Relaxed crystal structures

Ca3Mn2O7 (Cmc21), relaxed in r2SCAN+U:
{"group": "Cmc2_1", "cell": {"a": 19.326, "b": 5.245, "c": 5.243}, "sites": [["Ca", "4a", 0, 0.753, 0.03], ["Ca", "8b", 0.1866, 0.7562, 0.9736], ["Mn", "8b", 0.098, 0.2508, -0.0012], ["O", "4a", 0, 0.3072, 0.99], ["O", "8b", 0.1955, 0.2085, 0.0043], ["O", "8b", 0.108, 0.5372, 0.2123], ["O", "8b", 0.0866, 0.0381, 0.2873]]}

MnO2 (P42/mnm), relaxed in r2SCAN+U:
{"group": "P4_2/mnm", "cell": {"a": 4.387, "c": 2.879}, "sites": [["Mn", "2a", 0, 0, 0], ["O", "4f", 0.3052, 0.3052, 0]]}

MnTeO4 (I41md), relaxed in r2SCAN+U:
{"group": "I4_1md", "cell": {"a": 6.613, "c": 6.44}, "sites": [["Mn", "4a", 0, 0, 0], ["Te", "4a", 0, 0, 0.5251], ["O", "8b", 0, 0.3026, 0.9922], ["O", "8b", 0, 0.3042, 0.5255]]}

MnWO4 (Cc), relaxed in r2SCAN+U:
{"group": "Cc", "cell": {"a": 9.181, "b": 6.726, "c": 9.155, "beta": 92.18}, "sites": [["Mn", "4a", 0, 0.2238, 0], ["Mn", "4a", 0.1264, 0.2334, 0.624], ["W", "4a", 0.2398, 0.2785, 0.2408], ["W", "4a", 0.3683, 0.2206, 0.87], ["O", "4a", 0.0924, 0.2536, 0.3876], ["O", "4a", 0.1398, 0.4598, 0.1396], ["O", "4a", 0.155, 0.0637, 0.1447], ["O", "4a", 0.173, 0.2487, 0.8675], ["O", "4a", 0.3635, 0.4441, 0.3591], ["O", "4a", 0.37, 0.0521, 0.37], ["O", "4a", 0.3711, 0.2496, 0.6735], ["O", "4a", 0.392, 0.2664, 0.0858]]}

MnSbO4 (I41md), relaxed in r2SCAN+U:
{"group": "I4_1md", "cell": {"a": 6.45, "c": 6.324}, "sites": [["Mn", "4a", 0, 0, 0], ["Sb", "4a", 0, 0, 0.5166], ["O", "8b", 0, 0.2973, 0.0016], ["O", "8b", 0, 0.3073, 0.52]]}

ZnMnO2 (Pna21), relaxed in r2SCAN+U:
{"group": "Pna2_1", "cell": {"a": 5.698, "b": 6.635, "c": 5.319}, "sites": [["Mn", "4a", 0.0839, 0.1244, 0], ["Zn", "4a", 0.0791, 0.6253, 0.0004], ["O", "4a", 0.0908, 0.1318, 0.3874], ["O", "4a", 0.0766, 0.6184, 0.372]]}

NiMnO3 (R3c), relaxed in r2SCAN:
{"group": "R3c", "cell": {"a": 4.908, "c": 13.282}, "sites": [["Ni", "6a", 0, 0, 0.29], ["Mn", "6a", 0, 0, -0.0071], ["O", "18b", 0.0414, 0.3463, 0.0604]]}

PbMnO4 (I41md), relaxed in r2SCAN+U:
{"group": "I4_1md", "cell": {"a": 6.619, "c": 6.349}, "sites": [["Mn", "4a", 0, 0, 0], ["Pb", "4a", 0, 0, 0.4981], ["O", "8b", 0, 0.3018, 0.0186], ["O", "8b", 0, 0.3151, 0.4689]]}

MnTcO3 (R3c), relaxed in r2SCAN:
{"group": "R3c", "cell": {"a": 5.255, "c": 13.746}, "sites": [["Mn", "6a", 0, 0, 0.287], ["Tc", "6a", 0, 0, 0.0012], ["O", "18b", 0.0457, 0.3449, 0.0764]]}

MnFeO3 (Cc), relaxed in r2SCAN+U:
{"group": "Cc", "cell": {"a": 8.522, "b": 5.224, "c": 5.415, "beta": 122.21}, "sites": [["Mn", "4a", 0.292, 0.2506, 0.876], ["Fe", "4a", -0.0088, 0.2453, -0.006], ["O", "4a", 0.8943, 0.4276, 0.1953], ["O", "4a", 0.0418, 0.8978, 0.1669], ["O", "4a", 0.2383, 0.3834, 0.1606]]}

MnFeO3 (Cc), relaxed in r2SCAN+U:
{"group": "Cc", "cell": {"a": 8.847, "b": 5.031, "c": 5.611, "beta": 125.15}, "sites": [["Mn", "4a", 0.294, 0.2498, 0.88], ["Fe", "4a", -0.0014, 0.2554, -0.0044], ["O", "4a", 0.8913, 0.4616, 0.1592], ["O", "4a", 0.0456, 0.9008, 0.1758], ["O", "4a", 0.2408, 0.4151, 0.1977]]}

MnFeO3 (Cc), relaxed in HSE06:
{"group": "Cc", "cell": {"a": 8.802, "b": 5.017, "c": 5.617, "beta": 125.42}, "sites": [["Mn", "4a", 0.294, 0.2506, 0.88], ["Fe", "4a", -0.0025, 0.2563, -0.0044], ["O", "4a", 0.8907, 0.4632, 0.1571], ["O", "4a", 0.0453, 0.9002, 0.1709], ["O", "4a", 0.2398, 0.4155, 0.1972]]}

Li3MnO4 (Pmn21), relaxed in r2SCAN+U:
{"group": "Pmn2_1", "cell": {"a": 6.254, "b": 5.373, "c": 4.915}, "sites": [["Li", "4b", 0.2476, 0.3297, 0.987], ["Li", "2a", 0.5, 0.838, 0.9861], ["Mn", "2a", 0, 0.8283, -0.0054], ["O", "4b", 0.223, 0.6795, 0.8856], ["O", "2a", 0, 0.1278, 0.888], ["O", "2a", 0.5, 0.1761, 0.8391]]}

MnFeO3 (Ibca), relaxed in r2SCAN+U:
{"group": "Ibca", "cell": {"a": 9.443, "b": 9.418, "c": 9.483}, "sites": [["Fe", "8a", 0, 0, 0], ["Fe", "8c", 0.2893, 0, 0.25], ["Mn", "8d", 0.25, 0.2832, 0], ["Mn", "8e", 0, 0.25, 0.2832], ["O", "16f", 0.136, 0.1421, 0.9073], ["O", "16f", 0.9207, 0.1327, 0.1437], ["O", "16f", 0.1471, 0.9159, 0.1257]]}

MnFeO3 (P-1), relaxed in r2SCAN+U:
{"group": "P-1", "cell": {"a": 5.619, "b": 5.328, "c": 5.406, "alpha": 56.22, "beta": 53.2, "gamma": 56.95}, "sites": [["Mn", "2i", 0.1484, 0.1557, 0.147], ["Fe", "2i", 0.3576, 0.3541, 0.3576], ["O", "2i", 0.5811, 0.9391, 0.2445], ["O", "2i", 0.2594, 0.5314, 0.9509], ["O", "2i", 0.9477, 0.2383, 0.5554]]}
